Relaxed structures from a DFT study of these cases:
- an O vacancy with added NH near the interface of amorphous Al2O3 on amorphous InGaZnO4
- an O vacancy near the interface of amorphous Al2O3 on amorphous InGaZnO4

They can include metastable forms and reference structures, such as a clean host or a free molecule. Learned potentials proposed many of the starting structures, and made any amorphous part.

A periodic cell (Al52Ga20HIn20NO157Zn20), relaxed in r2SCAN:
271
Lattice="11 0 0 0 11 0 0 0 25.6374" pbc="T T T"
O 7.572 9.489 0.219
O 0.271 9.928 0.235
Ga 8.285 3.757 0.326
In 2.561 3.959 0.483
Zn 6.953 0.262 0.7
Zn 3.549 0.553 0.672
O 5.706 7.195 0.665
Ga 5.686 5.31 1.073
O 8.956 5.332 1.113
In 3.566 7.522 1.077
O 1.379 7.732 1.13
In 9.405 9.098 1.059
O 5.845 3.242 1.176
In 10.934 6.157 1.166
O 3.83 5.393 1.308
O 3.075 2.219 1.628
O 9.054 2.677 1.643
Zn 10.959 2.903 1.64
O 3.336 9.825 1.576
O 0.388 0.984 1.734
Zn 1.461 9.661 1.838
O 0.899 4.483 2.179
O 5.817 0.312 2.349
O 9.625 7.545 2.542
O 8.763 10.622 2.453
Ga 5.772 2.136 2.58
O 6.379 5.561 2.873
Zn 8.442 5.798 2.982
Ga 10.339 0.324 3.078
O 4.276 7.713 3.076
Ga 2.813 2.033 3.42
Zn 8.821 2.899 3.546
O 0.369 9.746 3.471
In 4.245 9.893 3.482
O 1.058 6.734 3.707
O 7.11 2.136 3.861
O 4.562 2.692 3.893
Zn 4.96 4.7 3.955
Ga 1.322 4.886 3.961
Ga 10.734 7.992 3.963
O 2.863 0.364 4.121
In 7.367 10.947 4.147
In 6.035 7.361 4.238
O 9.26 4.566 4.344
Zn 2.892 7.117 4.308
O 1.598 3.003 4.353
O 6.011 9.415 4.431
O 10.063 1.476 4.483
O 3.177 5.172 4.544
Zn 1.556 10.207 5.021
O 7.882 6.924 5.05
O 2.92 8.867 5.104
Ga 5.7 2.423 5.512
O 8.756 10.07 5.485
O 6.056 4.271 5.599
Zn 0.053 2.977 5.653
O 10.659 8.15 5.758
O 0.823 4.894 5.871
O 6.58 0.893 5.956
O 4.915 6.905 5.997
In 8.179 5.046 6.051
In 2.741 3.956 6.315
In 9.761 0.536 6.509
O 4.124 2.281 6.581
In 8.683 8.255 6.62
Zn 0.31 6.542 6.696
O 0.811 10.731 6.734
In 3.806 8.348 6.935
Zn 2.71 0.888 7.115
O 1.472 2.463 7.14
O 9.743 2.58 7.066
Zn 5.341 5.468 7.192
O 4.123 10.406 7.331
O 9.477 6.345 7.396
O 1.729 7.686 7.601
In 6.337 10.818 7.687
O 7.005 8.796 7.777
Ga 0.779 9.288 7.906
N 7.54 4.411 7.957
O 3.877 4.458 8
O 8.42 0.379 8.174
Ga 4.375 2.674 8.541
H 6.729 4.769 8.466
In 8.108 2.506 8.569
O 10.082 9.028 8.619
O 6.034 1.828 8.656
In 0.307 2.95 8.81
O 4.17 8.316 9.044
O 3.287 1.141 9.138
Zn 8.831 5.447 9.052
O 5.747 6.091 9.109
Ga 3.863 10.203 9.252
O 1.928 9.716 9.361
O 10.964 1.018 9.53
Zn 2.206 7.585 9.579
In 6.286 8.081 9.611
O 9.59 3.732 9.726
O 5.683 10.357 9.838
O 1.72 3.846 10.024
In 9.337 10.905 10.029
Ga 9.951 7.876 10.126
Zn 1.642 0.446 10.18
O 8.286 7.014 10.194
Ga 4.612 5.268 10.29
O 4.534 3.403 10.351
O 0.434 6.861 10.352
Zn 6.094 1.257 10.553
O 8.057 1.501 10.606
O 3.151 6.401 10.765
Ga 2.904 2.964 11.205
O 9.741 9.328 11.306
In 1.193 5.274 11.592
O 2.2 1.363 11.727
In 9.223 2.826 11.745
O 3.396 9.358 11.8
O 5.435 5.908 11.927
Zn 7.533 6.254 11.948
Ga 4.225 7.5 11.942
O 5.907 8.454 11.949
O 5.215 1.214 12.236
O 0.002 3.618 12.302
Zn 5.039 10.307 12.349
O 8.154 4.526 12.394
O 2.864 4.213 12.53
O 10.123 1.022 12.752
Ga 0.94 1.256 13.048
Ga 9.808 8.915 13.11
O 8.314 7.723 13.212
Ga 2.312 9.116 13.311
Zn 4.379 4.895 13.403
O 0.568 8.267 13.4
O 3.292 7.356 13.494
O 0.6 5.599 13.634
Ga 5.941 2.03 13.677
O 7.797 2.17 13.76
Ga 6.702 8.419 13.754
O 1.542 10.736 13.909
O 5.893 3.839 13.993
Al 7.772 4.05 14.049
O 6.271 10.177 14.048
Al 0.092 3.98 14.085
O 0.996 2.48 14.365
Al 0.672 6.976 14.633
O 9.502 9.916 14.602
In 9.323 1.051 14.783
O 9.452 3.787 14.847
O 7.486 5.57 15.032
O 3.141 9.232 15.098
O 5.757 7.599 15.216
O 4.147 5.69 15.328
Al 3.672 7.506 15.313
O 5.333 1.443 15.366
O 10.233 7.23 15.603
Al 1.968 10.433 15.644
O 2.001 6.775 15.73
Al 6.199 10.918 15.652
O 3.09 3.397 15.837
Al 5.845 5.682 15.818
Al 8.671 6.48 16.035
Al 1.431 2.514 16.098
O 0.685 4.263 16.076
Al 2.476 5.048 16.077
Al 9.854 8.964 16.073
O 7.837 0.303 16.216
O 2.268 0.989 16.319
Al 4.612 2.749 16.41
O 8.21 8.228 16.363
O 0.493 9.66 16.373
O 10.544 1.862 16.492
Al 9.825 3.563 16.669
O 5.761 4.091 16.764
O 5.549 9.744 16.786
Al 6.532 8.21 16.927
O 8.083 2.801 17.242
O 8.939 5.14 17.192
O 3.978 7.659 17.29
O 6.652 6.381 17.367
Al 7.29 4.319 17.621
O 2.75 10.157 17.712
Al 7.905 1.143 17.771
Al 4.212 9.305 17.846
O 4.311 1.93 17.931
O 2.533 5.213 17.852
O 1.555 2.582 18.064
Al 1.005 9.583 18.085
Al 2.649 1.048 18.152
Al 2.748 6.877 18.332
O 10.329 3.513 18.499
O 6.493 0.528 18.648
Al 10.89 1.786 18.629
Al 1.164 4.308 18.637
O 1.384 7.945 18.564
O 10.196 9.094 18.551
O 6.754 8.499 18.71
O 0.88 0.207 18.83
O 9.327 0.808 18.758
O 0.126 5.749 18.889
Al 7.211 6.785 19.142
Al 9.466 5.046 19.212
O 7.475 4.738 19.332
O 8.949 6.834 19.329
Al 10.702 7.439 19.272
Al 5.128 1.512 19.474
O 4.564 9.345 19.636
Al 9.483 10.296 19.655
Al 6.39 9.967 19.791
O 3.346 0.892 19.896
O 3.466 6.743 19.948
O 1.879 4.249 20.346
O 5.957 6.391 20.347
O 0.449 1.921 20.445
O 5.994 2.804 20.457
O 7.998 10.171 20.516
Al 0.977 0.207 20.718
Al 4.851 7.765 20.745
Al 6.16 4.627 20.784
O 5.576 0.352 20.884
O 9.774 4.714 20.945
O 2.07 9.764 20.852
O 0.11 7.483 21.003
Al 3.763 10.472 20.951
Al 2.953 5.479 21.059
O 10.449 10.372 21.084
Al 1.296 3.005 21.477
O 6.206 8.776 21.468
O 4.383 4.579 21.634
Al 6.6 1.662 21.822
Al 0.06 5.79 21.813
Al 1.665 8.18 21.774
O 3.618 8.252 22.009
Al 7.591 9.62 22.143
O 1.83 6.287 22.159
O 8.266 2.348 22.254
O 7.19 4.862 22.301
Al 8.872 4.199 22.391
O 1.001 0.478 22.535
O 2.694 2.464 22.498
O 0.438 3.982 22.641
O 3.871 10.939 22.765
Al 4.145 3.376 22.915
Al 10.609 10.251 22.873
O 6.989 0.108 23.015
O 9.062 9.086 22.997
O 5.613 2.405 23.13
O 9.791 5.948 23.095
Al 2.471 0.863 23.306
O 0.766 8.865 23.277
O 5.025 6.444 23.611
Al 4.145 7.915 23.637
Al 6.58 5.765 23.709
Al 9.278 7.47 23.766
Al 5.351 10.836 23.752
Al 8.702 1.734 23.877
O 9.998 0.546 24.187
O 9.306 3.555 24.212
O 7.58 7.171 24.195
Al 0.089 3.955 24.333
O 5.358 9.129 24.256
O 4.057 3.486 24.683
O 2.825 8.053 24.766
O 2.142 0.555 24.967
Al 5.711 2.654 25.023
Al 1.041 8.405 25.015
O 6.691 4.614 25.096
O 5.198 0.823 25.234
O 7.504 1.963 25.19
O 0.987 5.17 25.215
O 10.259 7.675 25.235
Al 6.558 8.227 25.205
O 0.574 2.598 25.349
Al 0.436 0.761 25.501

A periodic cell (Al52Ga20HIn20NO157Zn20), relaxed in r2SCAN:
271
Lattice="11 0 0 0 11 0 0 0 25.6374" pbc="T T T"
O 7.576 9.471 0.222
Ga 8.308 3.725 0.264
O 0.282 9.914 0.253
In 2.578 3.956 0.474
Zn 6.944 0.24 0.692
Zn 3.547 0.542 0.681
O 5.718 7.174 0.662
O 8.99 5.321 0.988
Ga 5.699 5.291 1.06
In 3.585 7.51 1.089
O 1.396 7.716 1.132
In 9.41 9.08 1.06
O 5.845 3.233 1.175
In 10.965 6.143 1.153
O 3.848 5.372 1.343
O 3.045 2.218 1.613
O 9.079 2.667 1.591
Zn 10.989 2.891 1.627
O 3.343 9.801 1.579
O 0.398 0.968 1.744
Zn 1.466 9.63 1.862
O 0.891 4.48 2.198
O 5.824 0.301 2.348
O 9.593 7.51 2.544
O 8.774 10.598 2.461
Ga 5.806 2.124 2.58
Zn 8.438 5.758 2.806
O 6.402 5.566 2.876
Ga 10.353 0.291 3.083
O 4.298 7.689 3.094
Ga 2.793 2.046 3.406
Zn 8.88 2.834 3.492
O 0.356 9.701 3.494
In 4.273 9.887 3.471
O 1.052 6.742 3.694
O 7.15 2.122 3.847
O 4.553 2.675 3.858
Zn 4.897 4.701 3.894
Ga 1.281 4.902 3.991
Ga 10.692 7.946 3.99
O 2.869 0.367 4.07
O 9.244 4.583 4.19
In 7.388 10.937 4.163
Zn 2.878 7.137 4.31
In 6.054 7.342 4.284
O 1.597 3.019 4.376
O 6.042 9.392 4.412
O 10.08 1.454 4.48
O 3.147 5.19 4.552
Zn 1.579 10.236 4.992
O 2.936 8.894 5.086
O 7.827 6.892 5.267
Ga 5.616 2.397 5.5
O 5.966 4.238 5.531
O 8.759 10.05 5.514
Zn 0.123 2.932 5.703
In 7.995 4.861 5.784
O 10.568 8.014 5.779
O 6.504 0.873 5.926
O 0.784 4.934 5.918
O 4.874 6.941 6.026
In 2.757 4.04 6.353
In 9.778 0.504 6.53
O 4.086 2.319 6.596
In 8.677 8.26 6.731
O 0.866 10.778 6.707
Zn 0.274 6.536 6.867
In 3.79 8.43 6.94
O 9.793 2.543 7.062
Zn 2.693 0.948 7.152
O 1.497 2.554 7.207
O 4.12 10.468 7.349
Zn 5.302 5.753 7.416
O 1.749 7.764 7.617
In 6.338 10.86 7.711
H 6.587 4.249 7.799
N 7.589 4.397 7.756
O 6.993 8.832 7.847
Ga 0.839 9.376 7.936
O 3.93 4.518 8.008
O 9.675 6.71 8.036
O 8.403 0.406 8.166
O 6.064 1.928 8.645
In 8.166 2.507 8.556
Ga 4.377 2.731 8.565
O 10.126 9.253 8.587
In 0.274 3.052 8.844
O 4.194 8.358 9.047
Zn 8.491 5.484 9.086
O 3.304 1.21 9.157
O 5.846 6.111 9.239
Ga 3.874 10.257 9.273
O 1.968 9.808 9.384
O 10.94 1.12 9.567
Zn 2.243 7.643 9.619
O 9.494 3.8 9.703
In 6.302 8.155 9.714
Ga 9.94 7.762 9.831
O 5.677 10.435 9.852
O 1.726 3.907 10.03
In 9.366 10.891 10.03
Zn 1.631 0.544 10.171
O 8.212 7.058 10.274
O 4.545 3.436 10.382
Ga 4.685 5.292 10.406
O 0.502 6.964 10.389
Zn 6.111 1.32 10.563
O 8.072 1.498 10.599
O 3.212 6.439 10.78
Ga 2.896 3.012 11.219
O 9.725 9.24 11.198
In 1.206 5.349 11.593
O 2.213 1.403 11.743
In 9.221 2.841 11.729
O 3.389 9.379 11.833
O 5.455 5.944 12.035
Zn 7.567 6.27 12.011
Ga 4.228 7.53 11.993
O 5.895 8.505 11.966
O 5.222 1.244 12.245
O 10.986 3.679 12.263
O 8.121 4.507 12.399
Zn 5.017 10.347 12.379
O 2.867 4.266 12.531
O 10.137 1.059 12.741
Ga 9.804 8.889 12.997
Ga 0.952 1.268 13.06
O 8.302 7.721 13.242
Ga 2.293 9.13 13.328
O 0.562 8.277 13.408
Zn 4.369 4.901 13.457
O 3.27 7.367 13.522
O 0.629 5.608 13.648
Ga 5.941 2.033 13.701
O 7.796 2.17 13.785
Ga 6.705 8.444 13.773
O 1.53 10.753 13.929
O 5.883 3.836 14.029
Al 0.078 3.998 14.046
Al 7.765 4.048 14.064
O 6.256 10.197 14.066
O 1.008 2.525 14.348
O 9.487 9.911 14.499
Al 0.675 6.987 14.639
In 9.324 1.039 14.767
O 9.458 3.819 14.837
O 7.476 5.572 15.043
O 3.12 9.241 15.118
O 5.751 7.615 15.227
Al 3.66 7.518 15.334
O 5.335 1.451 15.392
O 4.141 5.705 15.353
O 10.22 7.226 15.584
Al 1.948 10.438 15.668
Al 6.199 10.928 15.673
O 3.086 3.408 15.841
Al 5.842 5.697 15.837
O 1.989 6.785 15.755
Al 8.662 6.485 16.04
Al 9.832 8.97 15.962
Al 1.42 2.526 16.093
O 0.681 4.269 16.12
Al 2.464 5.056 16.092
O 7.852 0.282 16.221
O 2.255 1.001 16.32
O 8.208 8.248 16.347
Al 4.608 2.764 16.422
O 0.441 9.676 16.376
O 10.54 1.867 16.463
Al 9.838 3.574 16.658
O 5.754 4.107 16.79
O 5.54 9.755 16.802
Al 6.535 8.228 16.934
O 8.084 2.798 17.225
O 8.939 5.143 17.196
O 3.974 7.666 17.299
O 6.664 6.402 17.371
Al 7.298 4.311 17.622
O 2.72 10.155 17.7
Al 7.915 1.143 17.768
Al 4.191 9.315 17.846
O 4.298 1.933 17.935
O 2.54 5.215 17.865
O 1.546 2.58 18.073
Al 0.963 9.58 18.093
Al 2.635 1.05 18.154
Al 2.743 6.882 18.336
O 10.32 3.51 18.501
O 6.497 0.537 18.647
Al 1.162 4.311 18.629
O 1.379 7.946 18.566
O 10.207 9.096 18.628
Al 10.891 1.792 18.651
O 6.769 8.511 18.717
O 0.876 0.211 18.841
O 9.329 0.816 18.768
O 0.126 5.748 18.902
Al 7.216 6.793 19.144
Al 9.467 5.043 19.218
O 7.476 4.731 19.333
O 8.95 6.827 19.346
Al 10.701 7.439 19.294
Al 5.122 1.511 19.47
O 4.562 9.347 19.634
Al 9.48 10.31 19.679
Al 6.392 9.974 19.79
O 3.343 0.884 19.896
O 3.467 6.749 19.952
O 1.889 4.247 20.342
O 5.96 6.392 20.345
O 0.45 1.921 20.459
O 5.986 2.802 20.453
O 7.992 10.188 20.53
Al 0.976 0.204 20.73
Al 4.854 7.766 20.742
Al 6.163 4.624 20.773
O 5.575 0.351 20.884
O 2.066 9.758 20.86
O 9.781 4.7 20.951
O 0.114 7.47 21.024
Al 3.76 10.466 20.954
Al 2.959 5.478 21.056
O 10.441 10.388 21.11
Al 1.316 3.003 21.474
O 6.208 8.774 21.472
O 4.39 4.579 21.633
Al 6.595 1.655 21.808
Al 0.072 5.774 21.824
Al 1.671 8.171 21.78
O 3.625 8.252 22.012
Al 7.597 9.61 22.148
O 8.262 2.325 22.232
O 1.845 6.282 22.166
O 7.195 4.849 22.294
Al 8.869 4.17 22.378
O 1.008 0.472 22.548
O 2.708 2.453 22.497
O 0.469 3.983 22.64
O 3.877 10.931 22.769
Al 4.154 3.372 22.908
Al 10.616 10.24 22.885
O 7.004 0.103 23.027
O 9.067 9.068 23.001
O 5.616 2.392 23.126
O 9.809 5.927 23.111
Al 2.48 0.856 23.313
O 0.778 8.86 23.287
O 5.036 6.44 23.616
Al 4.153 7.908 23.637
Al 6.588 5.753 23.699
Al 8.686 1.683 23.849
Al 9.291 7.452 23.77
Al 5.358 10.829 23.752
O 9.995 0.517 24.193
O 9.316 3.516 24.174
O 7.589 7.154 24.195
Al 0.096 3.938 24.323
O 5.367 9.122 24.26
O 4.069 3.488 24.677
O 2.84 8.039 24.776
O 2.148 0.537 24.973
Al 5.715 2.646 25.017
Al 1.057 8.402 25.02
O 6.693 4.592 25.081
O 5.197 0.814 25.237
O 7.503 1.948 25.175
O 1.009 5.144 25.212
O 10.275 7.668 25.239
Al 6.565 8.21 25.199
O 0.572 2.577 25.34
Al 0.44 0.744 25.506

A periodic cell (Al52Ga20HIn20NO157Zn20, charge +1, net moment 1 μB), relaxed in r2SCAN:
271
Lattice="11 0 0 0 11 0 0 0 25.6374" pbc="T T T"
O 7.575 9.454 0.22
Ga 8.318 3.694 0.303
O 0.298 9.889 0.262
In 2.558 3.888 0.466
O 5.685 7.173 0.638
Zn 6.942 0.222 0.658
Zn 3.563 0.479 0.669
Ga 5.788 5.302 0.987
In 9.414 9.069 1.044
O 5.884 3.193 1.15
O 8.97 5.288 1.07
In 3.578 7.479 1.09
O 1.404 7.677 1.147
In 10.945 6.118 1.167
O 3.91 5.262 1.421
O 3.069 2.157 1.609
O 9.074 2.626 1.634
O 3.354 9.755 1.602
Zn 10.973 2.869 1.651
O 0.415 0.948 1.758
Zn 1.469 9.598 1.867
O 0.928 4.447 2.178
O 5.83 0.242 2.34
Ga 5.822 2.074 2.541
O 9.611 7.519 2.523
O 8.805 10.562 2.476
O 6.38 5.513 2.821
Zn 8.435 5.769 2.918
Ga 10.372 0.275 3.102
O 4.259 7.59 3.105
Zn 4.541 4.689 3.3
Ga 2.798 1.964 3.4
Zn 8.84 2.836 3.541
O 0.397 9.693 3.519
In 4.294 9.808 3.489
O 0.975 6.689 3.716
O 7.14 2.04 3.836
O 4.551 2.697 3.789
Ga 1.231 4.842 3.993
Ga 10.665 7.963 3.986
O 2.924 0.311 4.134
In 7.372 10.838 4.122
O 9.402 4.54 4.205
O 1.611 2.967 4.344
Zn 2.779 7.112 4.269
In 6.021 7.178 4.297
O 6.055 9.255 4.395
O 10.093 1.431 4.506
O 3.136 5.177 4.529
O 7.947 6.866 5.024
Zn 1.62 10.161 5.045
O 2.984 8.801 5.135
Ga 5.641 2.328 5.384
O 6.261 4.111 5.354
O 8.749 10.041 5.515
Zn 0.168 2.857 5.686
H 5.61 4.727 5.725
O 10.623 8.086 5.791
O 6.454 0.776 5.868
O 0.82 4.884 5.923
In 8.451 5.008 5.965
O 5.087 6.721 6.186
In 2.801 4.054 6.358
In 9.777 0.509 6.523
O 4.138 2.334 6.53
In 8.649 8.229 6.635
O 0.84 10.732 6.726
Zn 0.327 6.541 6.771
In 3.907 8.266 6.938
O 9.756 2.603 7.045
Zn 2.757 0.93 7.108
O 1.528 2.526 7.187
O 4.125 10.378 7.312
O 9.441 6.314 7.476
O 1.765 7.684 7.617
N 7.368 4.478 7.68
Zn 5.697 5.598 7.7
In 6.342 10.813 7.671
O 7.009 8.78 7.834
Ga 0.832 9.297 7.92
O 4.055 4.523 7.957
O 8.406 0.419 8.148
In 8.064 2.58 8.495
Ga 4.422 2.745 8.528
O 6.057 1.866 8.615
O 10.128 9.066 8.625
In 0.245 3.058 8.796
O 4.217 8.303 9.041
O 3.336 1.192 9.109
Zn 8.585 5.545 9.096
Ga 3.872 10.212 9.22
O 1.97 9.767 9.363
O 10.944 1.114 9.495
O 5.983 6.126 9.54
O 9.421 3.85 9.629
Zn 2.296 7.582 9.592
In 6.319 8.206 9.754
O 5.686 10.401 9.815
O 1.696 3.905 9.997
In 9.344 10.966 10.019
Zn 1.64 0.53 10.099
Ga 10.027 7.937 10.153
O 8.361 7.103 10.263
O 4.554 3.421 10.369
O 0.519 6.936 10.372
Zn 6.09 1.29 10.546
O 8.048 1.557 10.562
Ga 4.728 5.262 10.576
O 3.233 6.422 10.814
Ga 2.885 2.988 11.164
O 9.775 9.403 11.31
In 1.225 5.334 11.607
O 2.169 1.396 11.689
In 9.168 2.861 11.755
O 3.397 9.372 11.843
Zn 7.554 6.313 12.016
Ga 4.226 7.53 12.04
O 5.905 8.5 11.976
O 5.219 1.235 12.234
O 10.936 3.717 12.25
O 5.431 5.953 12.198
O 8.085 4.544 12.392
Zn 4.992 10.348 12.426
O 2.885 4.236 12.487
O 10.114 1.075 12.736
Ga 0.934 1.272 13.036
Ga 9.806 8.969 13.115
O 8.312 7.78 13.227
Ga 2.283 9.137 13.331
O 0.545 8.288 13.41
Zn 4.311 4.864 13.539
O 3.222 7.377 13.541
Ga 5.936 2.03 13.693
O 7.794 2.191 13.742
O 0.652 5.616 13.656
Ga 6.703 8.455 13.797
O 1.524 10.766 13.913
O 5.869 3.825 14.049
Al 0.062 4.014 14.05
Al 7.737 4.075 14.063
O 6.251 10.21 14.073
O 1 2.537 14.32
O 9.497 9.955 14.61
Al 0.666 7.002 14.651
In 9.311 1.08 14.784
O 9.437 3.83 14.831
O 7.465 5.603 15.036
O 3.135 9.27 15.111
O 5.741 7.631 15.235
O 5.317 1.458 15.38
O 4.125 5.727 15.373
Al 3.642 7.541 15.351
O 10.215 7.252 15.602
Al 1.958 10.463 15.654
Al 6.184 10.944 15.683
O 3.079 3.431 15.822
Al 5.833 5.723 15.845
O 1.973 6.808 15.779
Al 8.655 6.505 16.044
Al 1.412 2.539 16.074
O 0.668 4.281 16.093
Al 2.444 5.074 16.101
Al 9.843 8.99 16.079
O 7.829 0.324 16.221
O 2.26 1.023 16.309
Al 4.604 2.784 16.41
O 8.195 8.26 16.359
O 0.486 9.679 16.374
O 10.539 1.888 16.451
Al 9.83 3.591 16.659
O 5.751 4.125 16.783
O 5.54 9.766 16.811
Al 6.527 8.24 16.947
O 8.082 2.819 17.228
O 8.934 5.16 17.192
O 3.965 7.684 17.305
O 6.656 6.413 17.378
Al 7.29 4.331 17.621
O 2.739 10.187 17.708
Al 7.905 1.165 17.774
O 4.303 1.959 17.929
O 2.53 5.222 17.87
Al 4.196 9.329 17.859
Al 2.644 1.076 18.145
O 1.541 2.593 18.064
Al 0.996 9.598 18.086
Al 2.737 6.89 18.342
O 10.321 3.523 18.497
O 10.187 9.103 18.547
Al 1.158 4.316 18.644
O 1.383 7.967 18.583
O 6.492 0.549 18.65
Al 10.891 1.802 18.651
O 6.76 8.518 18.726
O 0.87 0.216 18.838
O 9.328 0.825 18.757
O 0.126 5.761 18.893
Al 9.465 5.057 19.213
Al 7.214 6.802 19.153
O 7.478 4.748 19.331
O 8.95 6.844 19.344
Al 10.701 7.451 19.282
Al 5.126 1.53 19.468
O 4.561 9.358 19.644
Al 9.485 10.31 19.653
Al 6.391 9.986 19.794
O 3.347 0.909 19.89
O 3.469 6.749 19.952
O 1.883 4.248 20.351
O 5.963 6.399 20.358
O 0.447 1.922 20.456
O 6.001 2.81 20.454
O 8.001 10.189 20.518
Al 0.975 0.205 20.721
Al 4.853 7.773 20.745
Al 6.171 4.629 20.773
O 5.577 0.364 20.886
O 9.787 4.709 20.941
O 2.079 9.768 20.86
Al 3.764 10.492 20.942
O 0.115 7.482 21.014
Al 2.961 5.478 21.058
O 10.451 10.364 21.087
Al 1.309 3.001 21.48
O 6.207 8.786 21.477
O 4.391 4.578 21.635
Al 6.609 1.662 21.809
Al 0.069 5.781 21.812
Al 1.678 8.172 21.773
O 3.619 8.229 22.02
Al 7.61 9.612 22.138
O 8.281 2.326 22.243
O 1.835 6.275 22.163
O 7.212 4.842 22.286
Al 8.895 4.172 22.381
O 1.001 0.473 22.541
O 2.701 2.457 22.512
O 0.44 3.965 22.644
O 3.874 10.93 22.758
Al 4.156 3.372 22.91
Al 10.624 10.229 22.873
O 7.009 0.098 23.02
O 9.075 9.066 22.997
O 5.62 2.393 23.126
O 9.803 5.922 23.103
Al 2.475 0.849 23.308
O 0.788 8.854 23.288
O 5.046 6.422 23.627
Al 4.151 7.885 23.639
Al 6.606 5.75 23.678
Al 5.359 10.813 23.726
Al 9.296 7.449 23.763
Al 8.709 1.684 23.857
O 10.011 0.507 24.205
O 9.325 3.51 24.208
O 7.595 7.152 24.195
Al 0.103 3.924 24.334
O 5.356 9.113 24.252
O 4.079 3.486 24.686
O 2.84 7.997 24.784
O 2.156 0.514 24.97
Al 5.72 2.614 25.006
Al 1.058 8.373 25.019
O 6.724 4.595 25.069
O 5.202 0.789 25.223
O 7.515 1.927 25.174
O 1.017 5.133 25.219
O 10.282 7.645 25.235
Al 6.559 8.208 25.183
O 0.598 2.567 25.359
Al 0.454 0.724 25.515
